Relaxed surfaces of KPtO3 (Pn-3)

Miller indices refer to the conventional cell with roughly a = 9.5 Å. A slab's termination, or an adsorbate's site, needn't be the most stable one. Unless it was free, the lattice is the bulk crystal's, which may come from another functional.

A (100) slab (24 K, 72 O and 24 Pt atoms, net moment 25.2 μB), relaxed in r2SCAN with the first 67 atoms held:
120
Lattice="9.4699 0 0 0 9.4699 0 0 0 34.0571" pbc="T T F"
Pt 7.102 2.367 12.037
K 8.548 5.657 11.991
K 5.657 8.548 11.991
O 5.133 2.321 12.072
O 9.072 2.414 12.072
O 2.321 5.576 12.515
O 2.414 8.629 12.515
K 0 0 12.913
K 4.735 4.735 12.913
O 7.056 0.841 13.311
O 7.149 3.894 13.311
K 3.813 0.922 13.835
K 0.922 3.813 13.835
O 0.398 7.056 13.754
Pt 2.367 7.102 13.789
O 4.337 7.149 13.754
O 7.102 7.102 13.967
O 8.629 5.133 15.234
O 5.576 9.072 15.234
Pt 7.102 0.876 15.281
O 5.789 2.367 15.281
O 8.416 2.367 15.281
Pt 7.102 3.859 15.281
O 5.576 5.133 15.327
O 2.367 5.789 15.281
Pt 5.611 7.102 15.281
Pt 8.594 7.102 15.281
O 2.367 8.416 15.281
O 8.629 9.072 15.327
O 7.102 7.102 16.594
K 0.922 0.922 16.726
K 3.813 3.813 16.726
O 0.398 7.149 16.807
Pt 2.367 7.102 16.772
O 4.337 7.056 16.807
O 7.149 0.841 17.25
O 7.056 3.894 17.25
K 4.735 0 17.648
K 0 4.735 17.648
O 2.414 5.576 18.046
O 2.321 8.629 18.046
O 9.072 2.321 18.489
O 5.133 2.414 18.489
Pt 7.102 2.367 18.524
K 5.657 5.657 18.57
K 8.548 8.548 18.57
O 2.367 2.367 18.702
O 0.841 0.398 19.969
O 7.102 1.054 20.016
Pt 0.876 2.367 20.016
Pt 3.859 2.367 20.016
O 7.102 3.681 20.016
O 3.894 4.337 19.969
Pt 2.367 5.611 20.016
O 1.054 7.102 20.016
O 3.681 7.102 20.016
Pt 2.367 8.594 20.016
O 3.894 0.398 20.062
O 0.841 4.337 20.062
O 2.367 2.367 21.329
O 5.133 2.321 21.542
Pt 7.102 2.367 21.507
O 9.072 2.414 21.542
K 8.548 5.657 21.461
K 5.657 8.548 21.461
O 2.321 5.576 21.985
O 2.414 8.629 21.985
O 7.005 0.932 7.843
O 7.2 3.803 7.843
K 4.406 0.37 7.894
K 0.329 4.365 7.894
K 5.04 5.121 8.523
K 9.165 9.084 8.523
O 2.413 5.638 8.668
O 2.322 8.567 8.668
O 9.094 2.232 9.005
Pt 7.102 2.367 9.032
O 5.111 2.503 9.005
O 2.367 2.367 9.258
O 3.931 0.398 10.524
O 7.081 1.084 10.548
O 7.124 3.651 10.548
O 0.804 4.337 10.524
Pt 2.345 5.604 10.536
Pt 2.39 8.601 10.536
O 0.863 0.397 10.588
Pt 0.88 2.359 10.554
Pt 3.855 2.376 10.554
O 3.872 4.338 10.588
O 1.052 7.12 10.596
O 3.683 7.085 10.596
O 2.367 2.367 11.874
K 4.703 4.748 22.431
K 0.032 9.457 22.431
O 7.049 0.834 22.749
O 7.156 3.9 22.749
O 0.385 7.012 23.295
Pt 2.367 7.102 23.26
O 4.35 7.193 23.295
K 3.827 0.904 23.356
K 0.908 3.831 23.356
O 7.102 7.102 23.518
Pt 7.039 0.844 24.678
Pt 7.165 3.891 24.678
O 2.431 5.703 24.685
O 2.304 8.502 24.685
O 8.4 2.313 24.831
O 5.805 2.422 24.831
O 5.664 5.155 24.847
O 8.541 9.05 24.847
O 8.661 5.105 24.927
Pt 5.619 7.129 24.858
Pt 8.586 7.076 24.858
O 5.543 9.1 24.927
O 7.102 7.102 26.13
Pt 2.367 7.102 26.184
K 0.71 0.495 26.353
K 4.025 4.24 26.353
O 4.265 7.048 26.365
O 0.47 7.157 26.365

A (100) slab (24 K, 72 O and 24 Pt atoms, net moment 23.3 μB), relaxed in r2SCAN with the first 69 atoms held:
120
Lattice="9.4699 0 0 0 9.4699 0 0 0 34.4999" pbc="T T F"
Pt 7.102 2.367 12.037
K 8.548 5.657 11.991
K 5.657 8.548 11.991
O 5.133 2.321 12.072
O 9.072 2.414 12.072
O 2.321 5.576 12.515
O 2.414 8.629 12.515
K 0 0 12.913
K 4.735 4.735 12.913
O 7.056 0.841 13.311
O 7.149 3.894 13.311
K 3.813 0.922 13.835
K 0.922 3.813 13.835
O 0.398 7.056 13.754
Pt 2.367 7.102 13.789
O 4.337 7.149 13.754
O 7.102 7.102 13.967
O 8.629 5.133 15.234
O 5.576 9.072 15.234
Pt 7.102 0.876 15.281
O 5.789 2.367 15.281
O 8.416 2.367 15.281
Pt 7.102 3.859 15.281
O 5.576 5.133 15.327
O 2.367 5.789 15.281
Pt 5.611 7.102 15.281
Pt 8.594 7.102 15.281
O 2.367 8.416 15.281
O 8.629 9.072 15.327
O 7.102 7.102 16.594
K 0.922 0.922 16.726
K 3.813 3.813 16.726
O 0.398 7.149 16.807
Pt 2.367 7.102 16.772
O 4.337 7.056 16.807
O 7.149 0.841 17.25
O 7.056 3.894 17.25
K 4.735 0 17.648
K 0 4.735 17.648
O 2.414 5.576 18.046
O 2.321 8.629 18.046
O 9.072 2.321 18.489
O 5.133 2.414 18.489
Pt 7.102 2.367 18.524
K 5.657 5.657 18.57
K 8.548 8.548 18.57
O 2.367 2.367 18.702
O 0.841 0.398 19.969
O 7.102 1.054 20.016
Pt 0.876 2.367 20.016
Pt 3.859 2.367 20.016
O 7.102 3.681 20.016
O 3.894 4.337 19.969
Pt 2.367 5.611 20.016
O 1.054 7.102 20.016
O 3.681 7.102 20.016
Pt 2.367 8.594 20.016
O 3.894 0.398 20.062
O 0.841 4.337 20.062
O 2.367 2.367 21.329
O 5.133 2.321 21.542
Pt 7.102 2.367 21.507
O 9.072 2.414 21.542
K 8.548 5.657 21.461
K 5.657 8.548 21.461
O 2.321 5.576 21.985
O 2.414 8.629 21.985
K 0 0 22.383
K 4.735 4.735 22.383
O 7.036 1.21 7.464
K 0.922 4.01 7.783
K 4.426 0.328 7.892
K 9.2 9.143 8.445
O 2.535 5.667 8.662
O 2.33 8.552 8.654
K 5.206 5.16 8.809
Pt 7.084 2.211 9.025
O 9.06 2.246 8.969
O 5.128 2.462 8.975
O 2.369 2.325 9.231
O 3.942 0.377 10.502
Pt 0.87 2.34 10.538
Pt 3.853 2.351 10.543
O 7.098 3.595 10.48
O 0.816 4.332 10.458
Pt 2.355 5.6 10.533
Pt 2.396 8.592 10.532
O 0.85 0.374 10.561
O 7.119 1.055 10.587
O 3.857 4.309 10.61
O 1.064 7.108 10.578
O 3.702 7.082 10.613
O 2.357 2.326 11.859
O 7.042 0.805 22.698
O 7.157 3.842 22.831
O 0.371 7.046 23.229
Pt 2.347 7.103 23.226
O 4.337 7.146 23.274
K 3.828 0.956 23.401
K 0.969 3.758 23.361
O 7.094 7.055 23.493
Pt 7.063 0.763 24.611
O 8.439 2.209 24.668
O 5.824 2.297 24.716
O 8.666 5.054 24.722
O 2.325 5.744 24.697
Pt 7.153 3.777 24.812
Pt 8.597 7.012 24.802
Pt 5.617 7.055 24.821
O 2.285 8.482 24.754
O 8.558 8.984 24.838
O 5.614 5.056 24.894
O 5.563 9.027 24.879
O 7.117 7.008 26.101
Pt 2.384 7.075 26.089
K 0.631 0.741 26.269
O 4.275 7.049 26.328
O 0.456 7.086 26.275
O 7.293 3.617 26.643
K 5.824 5.374 27.585

A (110) slab (24 K, 72 O and 24 Pt atoms, net moment 25.5 μB), relaxed in r2SCAN with the first 52 atoms held:
120
Lattice="9.4699 0 0 0 13.3925 0 0 0 28.9525" pbc="T T F"
O 9.072 4.394 12.004
O 0.398 11.091 12.004
Pt 7.102 4.403 12.062
O 5.133 4.461 12.07
Pt 2.367 11.099 12.062
O 4.337 11.157 12.07
O 7.102 2.419 12.188
O 2.367 4.277 12.188
O 7.056 6.383 12.241
O 2.367 9.116 12.188
O 7.102 10.973 12.188
O 2.414 13.079 12.241
K 0 0 13.117
Pt 0.876 3.348 13.117
Pt 3.859 3.348 13.117
K 0 6.696 13.117
Pt 5.611 10.044 13.117
Pt 8.594 10.044 13.117
O 7.056 0.313 13.993
O 2.367 2.419 14.046
O 7.102 4.277 14.046
O 2.414 7.009 13.993
O 7.102 9.116 14.046
O 2.367 10.973 14.046
O 5.133 2.236 14.163
Pt 7.102 2.294 14.171
O 9.072 2.302 14.229
O 4.337 8.932 14.163
O 0.398 8.998 14.229
Pt 2.367 8.99 14.171
K 3.813 0 14.421
K 5.657 6.696 14.421
O 0.841 4.708 14.542
O 3.894 4.774 14.476
O 8.629 11.404 14.542
O 5.576 11.47 14.476
Pt 2.367 5.642 15.41
Pt 7.102 12.338 15.41
O 7.149 2.472 16.152
O 2.321 9.168 16.152
O 5.789 0 16.465
O 8.416 0 16.465
K 0.922 2.044 16.465
K 4.735 3.348 16.465
K 8.548 4.652 16.465
O 1.054 6.696 16.465
O 3.681 6.696 16.465
K 8.548 8.74 16.465
K 4.735 10.044 16.465
K 0.922 11.349 16.465
O 2.321 4.224 16.778
O 7.149 10.921 16.778
O 5.859 5.026 7.665
O 8.705 4.876 7.929
O 0.605 11.327 8.245
Pt 7.214 5.583 8.742
Pt 1.92 12.234 9.137
K 8.88 2.469 9.49
K 4.816 9.693 9.516
O 0.868 0.413 9.552
O 2.212 2.67 9.644
K 4.677 3.385 9.569
K 0.558 8.967 9.603
O 7.307 9.201 9.586
O 5.892 6.772 9.714
O 3.42 13.356 9.714
K 1.088 5.062 9.927
O 8.476 6.689 9.87
O 2.562 10.695 10.045
K 8.19 11.672 9.97
O 7.081 4.203 10.108
Pt 2.283 1.19 10.825
Pt 7.151 7.796 10.833
O 3.883 1.94 11.722
O 5.584 8.64 11.728
K 5.595 0.035 11.807
O 0.762 1.989 11.756
K 3.85 6.723 11.814
O 8.671 8.644 11.768
Pt 7.099 1.033 17.517
Pt 2.373 7.753 17.521
O 5.527 1.84 18.402
O 8.66 1.872 18.399
O 0.808 8.586 18.386
O 3.856 8.656 18.457
O 5.115 11.138 18.716
O 0.36 4.499 18.804
Pt 2.354 4.484 18.774
K 5.64 6.769 18.757
Pt 7.084 11.163 18.76
O 9.072 11.204 18.814
O 2.343 2.517 18.946
O 7.064 4.213 18.885
O 4.34 4.491 18.86
O 7.137 9.192 18.863
O 2.335 10.964 18.894
O 2.418 6.444 18.977
O 7.038 13.117 18.98
K 3.729 13.349 19.007
Pt 5.56 3.219 19.741
Pt 8.6 3.256 19.737
Pt 0.827 9.957 19.738
Pt 3.858 10.057 19.854
K 0.161 6.625 20.423
K 9.266 13.336 20.462
O 7.087 2.382 20.692
O 2.368 4.344 20.739
O 2.328 9.107 20.713
O 7.037 10.977 20.715
O 5.118 8.87 20.833
Pt 7.088 8.967 20.799
O 4.316 2.273 20.937
Pt 2.333 2.353 20.899
O 0.367 2.453 21.007
O 9.039 9.089 20.965
O 3.974 11.387 21.112
O 7.082 7.156 21.172
K 3.608 6.809 21.408
O 2.278 0.617 21.472
K 5.753 13.366 21.532

A (111) slab (24 K, 72 O and 24 Pt atoms, net moment 29.4 μB), relaxed in r2SCAN with the first 45 atoms held:
120
Lattice="13.3925 0 0 6.6963 11.5983 0 0 0 26.0369" pbc="T T F"
Pt 10.044 0.715 11.698
Pt 2.294 2.542 11.698
K 11.349 6.552 11.725
K 15.436 6.552 11.725
Pt 7.751 8.341 11.698
K 13.393 10.092 11.725
O 13.706 2.401 11.817
O 4.277 2.469 11.801
O 9.116 2.469 11.801
O 6.696 6.66 11.801
O 8.619 10.127 11.817
O 17.853 10.669 11.817
O 11.404 4.002 12.276
O 17.617 7.875 12.276
O 11.157 11.319 12.276
K 0 0 12.789
O 15.694 4.183 12.788
O 9.168 7.513 12.788
O 15.315 11.5 12.788
O 6.383 1.389 13.247
O 8.998 4.833 13.247
O 4.708 5.376 13.247
O 2.419 1.397 13.317
O 10.973 1.397 13.317
O 6.696 8.805 13.317
Pt 4.403 1.324 13.42
Pt 10.044 3.151 13.42
Pt 5.642 7.123 13.42
K 6.696 3.866 13.926
K 13.393 3.866 13.926
K 10.044 9.665 13.926
K 16.741 9.665 13.926
Pt 7.751 0.609 14.432
Pt 3.348 4.581 14.432
Pt 8.99 6.408 14.432
O 10.973 6.335 14.534
O 15.812 6.335 14.534
O 13.393 10.526 14.534
O 8.685 2.356 14.604
O 4.394 2.899 14.604
O 7.009 6.343 14.604
O 4.224 0.219 15.064
O 11.091 3.549 15.064
K 13.393 7.732 15.062
O 4.774 7.83 15.064
K 13.393 7.732 7.048
O 15.263 5.683 7.765
O 10.683 7.137 7.765
O 14.232 10.376 7.765
O 12.67 5.422 8.129
O 15.755 8.262 8.129
O 11.753 9.513 8.129
O 6.582 1.311 8.228
O 8.966 5.045 8.228
O 4.541 5.243 8.228
K 9.344 1.981 8.265
K 3.74 2.515 8.265
K 7.005 7.102 8.265
Pt 10.784 5.28 8.367
Pt 16.82 6.7 8.367
Pt 12.573 11.217 8.367
Pt 14.268 4.578 8.985
Pt 10.223 8.551 8.985
Pt 15.686 10.068 8.985
O 13.403 2.807 9.155
O 9.122 10.185 9.155
O 17.652 10.204 9.155
K 0 0 9.304
O 4.501 0.352 9.512
O 10.837 3.722 9.512
O 4.75 7.524 9.512
O 8.855 0.175 10.061
O 2.42 3.842 10.061
O 8.813 7.581 10.061
O 2.185 1.002 10.529
O 11.432 1.392 10.529
O 6.471 9.205 10.529
Pt 12.291 3.162 10.721
O 13.286 4.869 10.656
O 15.926 9.072 10.656
Pt 17.901 9.063 10.721
O 10.966 9.256 10.656
Pt 9.986 10.972 10.721
K 6.723 1.648 10.803
K 4.762 4.952 10.803
K 8.604 4.998 10.803
O 15.417 3.582 15.469
O 8.786 8.054 15.469
O 15.974 11.56 15.469
O 6.711 1.103 16.049
O 4.295 5.235 16.049
O 9.082 5.261 16.049
Pt 11.068 5.186 16.198
Pt 16.76 6.992 16.198
Pt 12.349 11.019 16.198
O 13.052 5.395 16.271
O 15.587 8.606 16.271
O 11.539 9.195 16.271
K 2.17 1.06 16.527
K 11.389 1.349 16.527
K 6.53 9.189 16.527
O 13.452 2.813 16.962
O 9.103 10.14 16.962
O 17.623 10.243 16.962
Pt 14.535 4.35 17.053
Pt 9.892 8.434 17.053
Pt 15.75 10.413 17.053
K 4.73 2.736 17.164
K 8.658 2.728 17.164
K 6.701 6.134 17.164
O 15.297 6.165 17.252
O 11.083 6.867 17.252
O 13.798 10.165 17.252
O 4.674 0.034 17.659
O 11.026 4.031 17.659
O 4.389 7.533 17.659
O 9.037 0.279 18.157
O 2.42 3.632 18.157
O 8.632 7.687 18.157
K 13.393 7.732 18.271
